Relaxed structures: CdAlBiTe

In CdAlBiTe, every Al atom was replaced by Ga or In. Each began in the structure of CdAlBiTe, and the atoms and the lattice relaxed within its symmetry.

CdGaBiTe (R3m), relaxed in LDA (CP2K):
{"group": "R3m", "cell": {"a": 4.47, "c": 22.188}, "sites": [["Bi", "3a", 0, 0, 0.8727], ["Cd", "3a", 0, 0, 0.9999], ["Ga", "3a", 0, 0, 0.501], ["Te", "3a", 0, 0, 0.3814]]}

CdInBiTe (R3m), relaxed in r2SCAN (our DFT code):
{"group": "R3m", "cell": {"a": 4.711, "c": 23.091}, "sites": [["Bi", "3a", 0, 0, 0.1237], ["Cd", "3a", 0, 0, 0.9986], ["In", "3a", 0, 0, 0.4992], ["Te", "3a", 0, 0, 0.6237]]}

CdInBiTe (R3m), relaxed in LDA (CP2K):
{"group": "R3m", "cell": {"a": 4.631, "c": 22.698}, "sites": [["Bi", "3a", 0, 0, 0.8765], ["Cd", "3a", 0, 0, 0.0013], ["In", "3a", 0, 0, 0.501], ["Te", "3a", 0, 0, 0.3761]]}

CdGaBiTe (R3m), held on the lattice of CdAlBiTe, relaxed in r2SCAN (our DFT code):
{"group": "R3m", "cell": {"a": 4.548, "c": 22.498}, "sites": [["Bi", "3a", 0, 0, 0.1276], ["Cd", "3a", 0, 0, 0.9998], ["Ga", "3a", 0, 0, 0.4993], ["Te", "3a", 0, 0, 0.6185]]}

CdGaBiTe (R3m), held on the lattice of CdAlBiTe, relaxed in PBEsol (our DFT code):
{"group": "R3m", "cell": {"a": 4.525, "c": 22.302}, "sites": [["Bi", "3a", 0, 0, 0.1274], ["Cd", "3a", 0, 0, 0.9994], ["Ga", "3a", 0, 0, 0.4992], ["Te", "3a", 0, 0, 0.6191]]}

CdGaBiTe (R3m), held on the lattice of CdAlBiTe, relaxed in LDA (CP2K):
{"group": "R3m", "cell": {"a": 4.48, "c": 22.105}, "sites": [["Bi", "3a", 0, 0, 0.8725], ["Cd", "3a", 0, 0, 0.0001], ["Ga", "3a", 0, 0, 0.5012], ["Te", "3a", 0, 0, 0.3812]]}
